Relaxed structures from a DFT study of an adlayer of Me-amd on Ni/Si-terminated NiSi(111)

They can include metastable forms and reference structures, such as a clean host or a free molecule. Learned potentials proposed many of the starting structures, and made any amorphous part.

A slab (C20H45N10Ni56Si64), relaxed in rev-vdW-DF2 with the first 68 atoms held:
195
Lattice="12.7812 0 0 -2.3901 12.0786 0 0 0 27.5" pbc="T T F"
Si 12.391 1.375 6
Si 5.402 4.395 6
Si 11.195 7.415 6
Si 4.207 10.434 6
Ni 7.761 0.351 6.214
Ni 0.773 3.371 6.214
Ni 6.566 6.391 6.214
Ni -0.422 9.41 6.214
Si 2.795 2.331 6.349
Si 8.588 5.351 6.349
Si 1.6 8.37 6.349
Si 7.393 11.39 6.349
Si 8.068 2.721 6.425
Si 1.08 5.741 6.425
Si 6.873 8.76 6.425
Si -0.115 11.78 6.425
Ni 10.09 1.681 6.56
Ni 3.102 4.701 6.56
Ni 8.895 7.721 6.56
Ni 1.907 10.74 6.56
Si 5.46 0.657 6.774
Si 11.253 3.677 6.774
Si 4.265 6.697 6.774
Si 10.058 9.716 6.774
Ni 4.741 2.824 7.511
Ni 10.534 5.844 7.511
Ni 3.546 8.863 7.511
Ni 9.339 11.883 7.511
Ni 1.213 1.257 7.78
Ni 7.007 4.277 7.78
Ni 0.018 7.296 7.78
Ni 5.811 10.316 7.78
Si 7.483 0.404 8.517
Si 0.494 3.424 8.517
Si 6.288 6.443 8.517
Si -0.701 9.463 8.517
Ni 8.646 2.4 8.731
Ni 1.658 5.42 8.731
Ni 7.451 8.439 8.731
Ni 0.463 11.459 8.731
Si 10.668 1.36 8.866
Si 3.16 1.75 8.942
Si 3.68 4.379 8.866
Si 8.953 4.77 8.942
Si 9.473 7.399 8.866
Si 1.965 7.789 8.942
Si 2.485 10.419 8.866
Si 7.758 10.809 8.942
Ni 5.182 0.71 9.077
Ni 10.975 3.73 9.077
Ni 3.987 6.749 9.077
Ni 9.78 9.769 9.077
Si 6.345 2.706 9.291
Si -0.643 5.725 9.291
Si 5.15 8.745 9.291
Si -1.838 11.765 9.291
Ni -0.167 1.853 10.028
Ni 5.627 4.873 10.028
Ni -1.362 7.892 10.028
Ni 4.432 10.912 10.028
Ni 9.087 0.286 10.296
Ni 2.099 3.305 10.296
Ni 7.892 6.325 10.296
Ni 0.903 9.345 10.296
Si 8.368 2.453 11.033
Si 1.38 5.472 11.033
Si 7.173 8.492 11.033
Si 0.185 11.512 11.033
Ni 3.712 1.444 11.268
Ni 9.53 4.462 11.292
Ni 2.584 7.487 11.259
Ni 8.314 10.505 11.273
Si 5.724 0.359 11.41
Si 11.567 3.414 11.42
Si 4.07 3.777 11.435
Si 4.595 6.411 11.406
Si 10.324 9.433 11.397
Si 11.009 0.824 11.464
Si 9.82 6.842 11.472
Si 2.878 9.827 11.474
Ni -2.177 11.794 11.512
Ni 6.083 2.705 11.555
Ni -0.921 5.77 11.586
Ni 4.888 8.76 11.582
Si 7.218 4.748 11.727
Si 0.304 7.719 11.652
Si 6.022 10.782 11.723
Si 1.413 1.724 11.894
Ni -0.551 9.938 12.601
Ni 7.625 0.908 12.671
Ni 6.491 6.979 12.661
Ni 0.634 3.933 12.797
Ni 2.964 5.309 12.789
Ni 1.699 11.292 12.838
Ni 9.953 2.347 12.913
Ni 8.812 8.436 12.946
Si 3.52 1.35 13.634
Si 2.184 7.319 13.616
Si 7.959 10.437 13.642
Ni 11.485 0.44 13.702
Ni 4.669 3.38 13.658
Si 9.219 4.413 13.66
Ni 10.312 6.502 13.7
Ni 3.323 9.348 13.733
Si -1.599 11.632 13.718
Ni -0.143 7.558 13.76
Ni 6.878 4.668 13.892
Si 4.891 5.753 13.903
Ni 5.602 10.599 13.867
Si 3.63 11.709 13.886
Si 6.748 2.428 14.095
Si -0.572 5.391 14.136
Si 10.8 8.811 14.081
Si 9.24 0.518 14.196
Ni 1.205 1.746 14.207
Si 11.847 2.786 14.163
Si 2.465 3.659 14.227
Si 8.111 6.627 14.209
Si 5.4 8.341 14.157
Si 1.022 9.5 14.197
N -1.796 9.319 15.911
N 8.695 0.449 15.994
N 6.954 2.037 15.964
N 11.594 3.105 16.027
N 2.432 3.91 16.044
N -0.432 5.289 16.03
H 2.77 5.964 15.976
N 7.758 6.69 16.041
H 8.906 9.197 15.976
N 0.529 9.799 15.979
H 0.392 7.188 16.097
N 5.8 8.006 16.057
H 11.31 1.066 16.184
N 1.52 1.808 16.194
H 5.75 3.709 16.241
H 2.455 10.57 16.178
H 9.639 5.828 16.259
H 4.322 9.435 16.313
H 7.955 11.293 16.267
H -1.783 12.033 16.43
C 7.642 1.06 16.566
C -0.66 9.563 16.586
C 11.868 4.232 16.683
C 2.932 5.124 16.669
C 6.674 7.196 16.661
C 9.745 9.244 16.684
C 11.202 1.955 16.823
C 2.122 2.818 16.786
C 5.978 2.772 16.774
C 8.699 5.886 16.831
C -0.156 6.51 16.771
C 1.662 10.173 16.831
C 7.019 11.523 16.791
H 5.028 2.218 16.876
H 4.018 5.076 16.878
C 4.742 8.592 16.88
H 6.456 10.581 16.874
H 2.278 0.033 17.026
C 1.332 0.592 16.957
H 8.338 4.851 16.982
H 10.151 2.028 17.145
H -1.085 7.02 17.076
H 3.917 7.881 17.067
H 9.699 8.342 17.319
H 9.618 10.132 17.326
H 2.075 9.309 17.382
H 2.396 5.347 17.606
H 1.393 10.956 17.559
H 11.845 1.826 17.708
H 0.461 6.32 17.665
H 6.379 3.012 17.774
H 8.908 6.346 17.809
H 5.124 8.964 17.846
H 7.264 11.904 17.797
C 7.185 0.576 17.924
H 0.961 0.775 17.983
H 4.977 11.579 18.033
H 6.111 0.752 18.053
C 6.422 6.774 18.093
C -0.697 9.546 18.098
C 2.537 2.749 18.239
C 11.578 4.315 18.164
H 6.767 5.746 18.259
H 5.354 6.813 18.333
H 3.055 1.798 18.434
H 10.664 3.758 18.411
H 3.213 3.565 18.514
H 11.446 5.352 18.487
H -1.486 8.883 18.468
H 0.256 9.19 18.507
H -0.885 10.546 18.524
H 7.712 1.089 18.747
H -0.384 3.878 18.759
H 6.951 7.422 18.812
H 1.668 2.78 18.917

A slab (C20H45N10Ni56Si64), relaxed in rev-vdW-DF2 with the first 68 atoms held:
195
Lattice="12.7812 0 0 -2.3901 12.0786 0 0 0 27.5" pbc="T T F"
Si 12.391 1.375 6
Si 5.402 4.395 6
Si 11.195 7.415 6
Si 4.207 10.434 6
Ni 7.761 0.351 6.214
Ni 0.773 3.371 6.214
Ni 6.566 6.391 6.214
Ni -0.422 9.41 6.214
Si 2.795 2.331 6.349
Si 8.588 5.351 6.349
Si 1.6 8.37 6.349
Si 7.393 11.39 6.349
Si 8.068 2.721 6.425
Si 1.08 5.741 6.425
Si 6.873 8.76 6.425
Si -0.115 11.78 6.425
Ni 10.09 1.681 6.56
Ni 3.102 4.701 6.56
Ni 8.895 7.721 6.56
Ni 1.907 10.74 6.56
Si 5.46 0.657 6.774
Si 11.253 3.677 6.774
Si 4.265 6.697 6.774
Si 10.058 9.716 6.774
Ni 4.741 2.824 7.511
Ni 10.534 5.844 7.511
Ni 3.546 8.863 7.511
Ni 9.339 11.883 7.511
Ni 1.213 1.257 7.78
Ni 7.007 4.277 7.78
Ni 0.018 7.296 7.78
Ni 5.811 10.316 7.78
Si 7.483 0.404 8.517
Si 0.494 3.424 8.517
Si 6.288 6.443 8.517
Si -0.701 9.463 8.517
Ni 8.646 2.4 8.731
Ni 1.658 5.42 8.731
Ni 7.451 8.439 8.731
Ni 0.463 11.459 8.731
Si 10.668 1.36 8.866
Si 3.16 1.75 8.942
Si 3.68 4.379 8.866
Si 8.953 4.77 8.942
Si 9.473 7.399 8.866
Si 1.965 7.789 8.942
Si 2.485 10.419 8.866
Si 7.758 10.809 8.942
Ni 5.182 0.71 9.077
Ni 10.975 3.73 9.077
Ni 3.987 6.749 9.077
Ni 9.78 9.769 9.077
Si 6.345 2.706 9.291
Si -0.643 5.725 9.291
Si 5.15 8.745 9.291
Si -1.838 11.765 9.291
Ni -0.167 1.853 10.028
Ni 5.627 4.873 10.028
Ni -1.362 7.892 10.028
Ni 4.432 10.912 10.028
Ni 9.087 0.286 10.296
Ni 2.099 3.305 10.296
Ni 7.892 6.325 10.296
Ni 0.903 9.345 10.296
Si 8.368 2.453 11.033
Si 1.38 5.472 11.033
Si 7.173 8.492 11.033
Si 0.185 11.512 11.033
Ni 3.712 1.443 11.267
Ni 9.53 4.462 11.292
Ni 2.584 7.487 11.259
Ni 8.314 10.505 11.273
Si 5.724 0.358 11.411
Si 11.567 3.414 11.42
Si 4.07 3.776 11.435
Si 4.596 6.411 11.406
Si 10.324 9.432 11.397
Si 11.01 0.824 11.463
Si 9.82 6.841 11.472
Si 2.878 9.826 11.474
Ni -2.177 11.793 11.512
Ni 6.083 2.704 11.555
Ni -0.92 5.769 11.586
Ni 4.888 8.76 11.582
Si 7.218 4.747 11.727
Si 0.304 7.719 11.652
Si 6.022 10.782 11.723
Si 1.414 1.724 11.894
Ni -0.55 9.936 12.601
Ni 7.625 0.907 12.671
Ni 6.492 6.978 12.661
Ni 0.634 3.932 12.797
Ni 2.964 5.308 12.789
Ni 1.7 11.291 12.839
Ni 9.954 2.346 12.913
Ni 8.812 8.435 12.946
Si 3.521 1.349 13.633
Si 2.184 7.317 13.616
Si 7.959 10.435 13.642
Ni 11.486 0.438 13.701
Ni 4.669 3.379 13.658
Si 9.22 4.411 13.66
Ni 10.313 6.5 13.699
Ni 3.324 9.347 13.733
Si -1.599 11.63 13.718
Ni -0.143 7.554 13.76
Ni 6.879 4.666 13.891
Si 4.891 5.753 13.902
Ni 5.602 10.598 13.868
Si 3.63 11.708 13.888
Si 6.748 2.427 14.095
Si -0.574 5.387 14.137
Si 10.802 8.809 14.081
Si 9.24 0.518 14.197
Ni 1.207 1.744 14.206
Si 11.849 2.782 14.162
Si 2.464 3.659 14.226
Si 8.112 6.625 14.208
Si 5.402 8.339 14.158
Si 1.023 9.497 14.196
N -1.795 9.315 15.912
N 8.697 0.451 15.996
N 6.956 2.039 15.965
N 11.599 3.095 16.028
N 2.432 3.909 16.043
N -0.436 5.283 16.031
H 2.759 5.964 15.977
N 7.763 6.686 16.04
H 8.907 9.199 15.973
N 0.532 9.79 15.98
H 0.384 7.184 16.1
N 5.805 8.001 16.058
H 11.328 1.054 16.18
N 1.528 1.803 16.192
H 5.749 3.71 16.239
H 2.462 10.547 16.185
H 9.645 5.826 16.257
H 4.325 9.429 16.316
H 7.953 11.289 16.267
H -1.763 12.023 16.429
C 7.646 1.064 16.569
C -0.657 9.555 16.586
C 11.871 4.222 16.684
C 2.929 5.124 16.668
C 6.679 7.191 16.661
C 9.745 9.245 16.683
C 11.221 1.94 16.823
C 2.128 2.814 16.785
C 5.981 2.776 16.775
C 8.705 5.882 16.829
C -0.161 6.503 16.774
C 1.667 10.149 16.834
C 7.018 11.521 16.791
H 5.033 2.22 16.882
H 4.016 5.082 16.871
C 4.747 8.586 16.883
H 6.452 10.582 16.874
H 2.304 0.027 17.007
C 1.354 0.582 16.951
H 8.346 4.847 16.979
H -1.091 7.011 17.082
H 3.924 7.873 17.071
H 10.173 2.008 17.155
H 9.695 8.344 17.318
H 9.62 10.134 17.323
H 2.074 9.277 17.377
H 2.396 5.343 17.607
H 1.403 10.926 17.57
H 11.873 1.813 17.701
H 0.457 6.313 17.667
H 6.384 3.02 17.773
H 8.914 6.341 17.808
H 5.13 8.958 17.849
H 7.266 11.9 17.797
C 7.193 0.583 17.929
H 0.993 0.758 17.982
H 4.973 11.583 18.033
H 6.123 0.771 18.069
C 6.428 6.766 18.094
C -0.686 9.534 18.099
C 2.549 2.744 18.236
C 11.59 4.302 18.166
H 6.77 5.736 18.255
H 5.361 6.808 18.336
H 3.076 1.796 18.425
H 10.69 3.727 18.422
H 3.219 3.565 18.511
H 11.44 5.337 18.489
H -1.513 8.924 18.475
H 0.247 9.114 18.495
H -0.799 10.543 18.529
H 7.735 1.086 18.749
H -0.358 3.884 18.756
H 6.962 7.41 18.813
H 1.682 2.765 18.916

A slab (C20H45N10Ni56Si64), relaxed in rev-vdW-DF2 with the first 68 atoms held:
195
Lattice="12.7812 0 0 -2.3901 12.0786 0 0 0 27.5" pbc="T T F"
Si 12.391 1.375 6
Si 5.402 4.395 6
Si 11.195 7.415 6
Si 4.207 10.434 6
Ni 7.761 0.351 6.214
Ni 0.773 3.371 6.214
Ni 6.566 6.391 6.214
Ni -0.422 9.41 6.214
Si 2.795 2.331 6.349
Si 8.588 5.351 6.349
Si 1.6 8.37 6.349
Si 7.393 11.39 6.349
Si 8.068 2.721 6.425
Si 1.08 5.741 6.425
Si 6.873 8.76 6.425
Si -0.115 11.78 6.425
Ni 10.09 1.681 6.56
Ni 3.102 4.701 6.56
Ni 8.895 7.721 6.56
Ni 1.907 10.74 6.56
Si 5.46 0.657 6.774
Si 11.253 3.677 6.774
Si 4.265 6.697 6.774
Si 10.058 9.716 6.774
Ni 4.741 2.824 7.511
Ni 10.534 5.844 7.511
Ni 3.546 8.863 7.511
Ni 9.339 11.883 7.511
Ni 1.213 1.257 7.78
Ni 7.007 4.277 7.78
Ni 0.018 7.296 7.78
Ni 5.811 10.316 7.78
Si 7.483 0.404 8.517
Si 0.494 3.424 8.517
Si 6.288 6.443 8.517
Si -0.701 9.463 8.517
Ni 8.646 2.4 8.731
Ni 1.658 5.42 8.731
Ni 7.451 8.439 8.731
Ni 0.463 11.459 8.731
Si 10.668 1.36 8.866
Si 3.16 1.75 8.942
Si 3.68 4.379 8.866
Si 8.953 4.77 8.942
Si 9.473 7.399 8.866
Si 1.965 7.789 8.942
Si 2.485 10.419 8.866
Si 7.758 10.809 8.942
Ni 5.182 0.71 9.077
Ni 10.975 3.73 9.077
Ni 3.987 6.749 9.077
Ni 9.78 9.769 9.077
Si 6.345 2.706 9.291
Si -0.643 5.725 9.291
Si 5.15 8.745 9.291
Si -1.838 11.765 9.291
Ni -0.167 1.853 10.028
Ni 5.627 4.873 10.028
Ni -1.362 7.892 10.028
Ni 4.432 10.912 10.028
Ni 9.087 0.286 10.296
Ni 2.099 3.305 10.296
Ni 7.892 6.325 10.296
Ni 0.903 9.345 10.296
Si 8.368 2.453 11.033
Si 1.38 5.472 11.033
Si 7.173 8.492 11.033
Si 0.185 11.512 11.033
Ni 3.726 1.452 11.263
Ni 9.541 4.459 11.304
Ni 2.562 7.489 11.266
Ni 8.329 10.505 11.272
Si 5.731 0.365 11.422
Si 11.555 3.375 11.438
Si 4.076 3.778 11.43
Si 4.55 6.392 11.415
Si 9.836 6.82 11.409
Si 10.319 9.432 11.4
Si 11.04 0.771 11.497
Ni 6.093 2.701 11.544
Si 2.855 9.845 11.491
Ni -0.917 5.73 11.565
Ni 4.872 8.759 11.575
Ni -2.102 11.777 11.607
Si 1.428 1.72 11.719
Si 7.23 4.728 11.709
Si 0.288 7.722 11.68
Si 6.037 10.77 11.71
Ni 7.678 0.889 12.631
Ni -0.548 9.894 12.582
Ni 6.437 6.942 12.652
Ni 0.601 3.925 12.814
Ni 2.928 5.267 12.814
Ni 8.74 8.336 12.848
Ni 9.956 2.278 12.931
Ni 1.702 11.399 12.876
Ni 4.649 3.314 13.595
Ni 10.266 6.418 13.619
Si 2.235 7.348 13.648
Si 7.977 10.368 13.647
Ni 11.582 0.318 13.736
Si 9.192 4.338 13.672
Ni 3.349 9.4 13.73
Ni 6.838 4.587 13.85
Ni -0.123 7.527 13.8
Ni 5.613 10.608 13.842
Ni 1.064 1.597 13.875
Si 4.849 5.676 13.913
Si 3.68 11.793 13.918
Si 10.697 8.679 13.978
Si 3.483 1.256 14.088
Si 6.647 2.302 14.11
Si 11.85 2.695 14.149
Si 2.43 3.441 14.142
Si 5.431 8.373 14.121
Si -1.363 11.485 14.075
Si 9.291 0.464 14.215
Si -0.642 5.34 14.159
Si 8.06 6.549 14.174
Si 1.09 9.569 14.168
N 10.81 9.371 15.618
N 0.403 9.929 15.754
C -0.965 10.47 15.757
H 2.025 5.527 15.937
N 8.775 0.555 16.022
N 3.616 1.418 16.025
N 7.157 2.273 15.979
N 11.787 2.935 16.037
N 2.609 3.529 15.982
N -0.587 5.217 16.047
N 7.743 6.732 16.002
N 5.739 7.989 16.008
H 11.467 0.889 16.137
H 5.625 3.681 16.128
H -0.521 7.292 16.08
H 2.113 11.617 16.113
H 9.715 6.114 16.183
H 8.964 8.596 16.168
H 4.117 9.28 16.227
H 7.034 10.655 16.191
C 9.663 9.372 16.497
H 9.107 10.324 16.453
C 8 1.476 16.634
C 2.482 4.824 16.644
C 6.662 7.247 16.627
C 3.177 2.507 16.663
C -0.785 4.074 16.704
H 1.671 8.583 16.732
C 4.34 0.395 16.776
C 11.616 1.73 16.834
C 6.398 3.24 16.774
C 8.819 6.156 16.819
C -0.467 6.459 16.796
C 4.645 8.522 16.826
H 1.751 0.172 16.92
H 3.477 5.229 16.914
C 6.797 11.495 16.857
C 0.9 9.33 16.979
C -1.21 11.318 17
H 5.323 0.761 17.114
H 7.034 4.066 17.13
H 8.604 5.122 17.144
H 3.912 7.738 17.087
H -2.264 11.59 17.076
H 0.494 6.527 17.331
H -0.267 1.514 17.434
H 10.747 1.811 17.504
H -1.287 6.601 17.519
H 0.097 8.819 17.537
H 5.97 11.17 17.508
H 7.682 11.713 17.479
H 3.773 0.035 17.647
H 5.923 2.766 17.646
H 1.861 4.775 17.552
H 9.943 9.179 17.553
H 9.038 6.78 17.698
H 1.362 10.064 17.669
H 5.015 8.994 17.75
H -0.93 10.797 17.933
C 8.075 1.591 18.143
C 6.472 6.942 18.096
C 3.283 2.652 18.161
C 11.977 4.051 18.213
H 5.415 6.725 18.304
H 8.134 2.648 18.439
H 3.883 3.534 18.434
H 7.065 6.08 18.414
H 8.947 1.073 18.55
H 7.176 1.17 18.626
H 3.727 1.775 18.638
H 2.279 2.806 18.591
H -0.202 3.217 18.6
H 10.948 3.894 18.58
H -0.428 4.981 18.646
H 6.759 7.801 18.727

A slab (C20H45N10Ni56Si64), relaxed in rev-vdW-DF2 with the first 68 atoms held:
195
Lattice="12.7812 0 0 -2.3901 12.0786 0 0 0 27.5" pbc="T T F"
Si 12.391 1.375 6
Si 5.402 4.395 6
Si 11.195 7.415 6
Si 4.207 10.434 6
Ni 7.761 0.351 6.214
Ni 0.773 3.371 6.214
Ni 6.566 6.391 6.214
Ni -0.422 9.41 6.214
Si 2.795 2.331 6.349
Si 8.588 5.351 6.349
Si 1.6 8.37 6.349
Si 7.393 11.39 6.349
Si 8.068 2.721 6.425
Si 1.08 5.741 6.425
Si 6.873 8.76 6.425
Si -0.115 11.78 6.425
Ni 10.09 1.681 6.56
Ni 3.102 4.701 6.56
Ni 8.895 7.721 6.56
Ni 1.907 10.74 6.56
Si 5.46 0.657 6.774
Si 11.253 3.677 6.774
Si 4.265 6.697 6.774
Si 10.058 9.716 6.774
Ni 4.741 2.824 7.511
Ni 10.534 5.844 7.511
Ni 3.546 8.863 7.511
Ni 9.339 11.883 7.511
Ni 1.213 1.257 7.78
Ni 7.007 4.277 7.78
Ni 0.018 7.296 7.78
Ni 5.811 10.316 7.78
Si 7.483 0.404 8.517
Si 0.494 3.424 8.517
Si 6.288 6.443 8.517
Si -0.701 9.463 8.517
Ni 8.646 2.4 8.731
Ni 1.658 5.42 8.731
Ni 7.451 8.439 8.731
Ni 0.463 11.459 8.731
Si 10.668 1.36 8.866
Si 3.16 1.75 8.942
Si 3.68 4.379 8.866
Si 8.953 4.77 8.942
Si 9.473 7.399 8.866
Si 1.965 7.789 8.942
Si 2.485 10.419 8.866
Si 7.758 10.809 8.942
Ni 5.182 0.71 9.077
Ni 10.975 3.73 9.077
Ni 3.987 6.749 9.077
Ni 9.78 9.769 9.077
Si 6.345 2.706 9.291
Si -0.643 5.725 9.291
Si 5.15 8.745 9.291
Si -1.838 11.765 9.291
Ni -0.167 1.853 10.028
Ni 5.627 4.873 10.028
Ni -1.362 7.892 10.028
Ni 4.432 10.912 10.028
Ni 9.087 0.286 10.296
Ni 2.099 3.305 10.296
Ni 7.892 6.325 10.296
Ni 0.903 9.345 10.296
Si 8.368 2.453 11.033
Si 1.38 5.472 11.033
Si 7.173 8.492 11.033
Si 0.185 11.512 11.033
Ni 3.779 1.448 11.253
Ni 9.513 4.47 11.291
Ni 2.522 7.484 11.283
Ni 8.333 10.509 11.295
Si 5.79 0.369 11.41
Si 11.511 3.373 11.409
Si 4.54 6.398 11.428
Si 9.821 6.866 11.405
Si 10.362 9.455 11.413
Si 11.027 0.788 11.505
Si 4.064 3.794 11.471
Ni -0.971 5.732 11.495
Si 2.877 9.816 11.45
Ni 6.075 2.723 11.579
Ni 4.886 8.751 11.575
Ni -2.106 11.802 11.602
Si 1.5 1.681 11.657
Si 7.21 4.746 11.729
Si 6.017 10.788 11.735
Si 0.214 7.755 11.857
Ni 0.656 3.886 12.588
Ni 7.676 0.93 12.668
Ni 6.441 6.958 12.671
Ni 2.911 5.27 12.845
Ni -0.573 9.953 12.769
Ni 1.759 11.358 12.765
Ni 8.749 8.372 12.88
Ni 10.008 2.343 12.969
Si 3.407 1.311 13.616
Si 9.109 4.329 13.643
Ni 10.288 6.371 13.558
Si 2.252 7.38 13.634
Si 7.988 10.423 13.643
Ni 4.51 3.354 13.734
Si -0.416 5.535 13.714
Ni 3.403 9.405 13.708
Ni 11.537 0.391 13.767
Ni 1.067 1.539 13.768
Ni 6.782 4.597 13.875
Si 4.825 5.75 13.944
Ni 5.649 10.669 13.899
Si 3.67 11.795 13.939
Si 6.574 2.331 14.124
Si 11.996 2.751 14.085
Ni -0.071 7.745 14.144
Si 10.61 8.691 14.125
Si -1.619 11.427 14.133
Si 9.281 0.556 14.247
Si 2.215 3.485 14.214
Si 8.098 6.546 14.154
Si 5.497 8.408 14.162
Si 1.168 9.744 14.235
N -0.615 3.318 15.902
N 6.955 2.116 16.016
H 10.091 3.182 15.971
N 1.703 3.832 15.99
N 7.797 6.603 15.981
N 5.988 8.106 16.034
N 10.476 8.702 15.988
H 8.499 9.334 15.962
N 1.059 10.415 15.977
N -1.027 11.519 15.986
N 8.876 0.737 16.067
H 5.104 3.042 16.106
N -0.228 7.704 16.103
H 12.275 0.305 16.25
H 3.601 4.681 16.188
H 9.654 5.701 16.181
H 1.552 6.639 16.186
H 2.718 9.227 16.279
H 7.894 11.31 16.255
H 4.859 9.805 16.374
C 0.153 11.233 16.537
C 0.51 3.595 16.585
C 6.784 7.207 16.62
C 7.906 1.453 16.673
C 10.932 3.217 16.677
C -1.273 8.21 16.72
C 9.318 9.226 16.687
C 0.455 0.265 16.782
C 5.894 2.739 16.808
C 2.813 4.278 16.842
C 8.725 5.787 16.764
C 2.237 10.082 16.768
H 2.979 10.904 16.766
H 0.817 1.301 16.861
H 8.338 4.767 16.94
C 0.807 7.048 16.881
C 5.176 8.916 16.938
C 7.283 11.929 16.916
H 9.518 10.21 17.141
H 10.903 2.301 17.291
H 6.237 3.65 17.333
H 10.801 4.085 17.341
H 4.277 8.38 17.289
H 3.25 3.449 17.428
H 5.46 2.037 17.54
H 2.503 5.075 17.534
H 0.399 6.213 17.474
H 8.973 8.547 17.483
H 6.65 11.269 17.529
H 10.359 0.401 17.584
H 1.329 7.729 17.578
H 8.961 6.26 17.731
H 5.755 9.243 17.817
H 1.98 9.814 17.807
H -2.08 11.931 17.796
C 0.525 11.902 17.844
H 2.459 0.818 17.912
H 1.611 12.025 17.926
C 0.431 3.586 18.098
C 6.522 6.829 18.062
C 7.874 1.463 18.186
C -1.361 8.251 18.228
H 6.833 5.797 18.256
H 5.451 6.91 18.287
H -0.196 2.752 18.443
H -0.019 4.508 18.503
H 7.221 0.658 18.57
H 8.87 1.31 18.616
H 7.482 2.412 18.567
H 1.419 3.473 18.555
H 10.826 7.407 18.62
H 10.938 9.175 18.573
H -0.366 8.191 18.684
H 0.185 11.32 18.717
H 7.061 7.481 18.771
